Relaxed structures from a DFT study of a free-standing 0.47 nm thick (10-10) film of Os (P63/mmc); 4 atomic layers, both faces Os-terminated and cut 0.79 Å above the next layer

They can include metastable forms, forms that only their symmetry keeps from distorting, and reference structures, such as a clean host or a free molecule. Many lattices were held, and may come from another functional.

A film (4 Os atoms), relaxed in PBEsol:
4
Lattice="2.7405 0 0 0 4.3192 0 0 0 18.2" pbc="T T F"
Os 0 3.239 7.701
Os 1.37 1.08 8.287
Os 1.37 3.239 9.913
Os 0 1.08 10.499

A film (4 Os atoms), relaxed in r2SCAN:
4
Lattice="2.7405 0 0 0 4.3192 0 0 0 18.2" pbc="T T F"
Os 0 3.239 7.698
Os 1.37 1.08 8.281
Os 1.37 3.239 9.919
Os 0 1.08 10.502
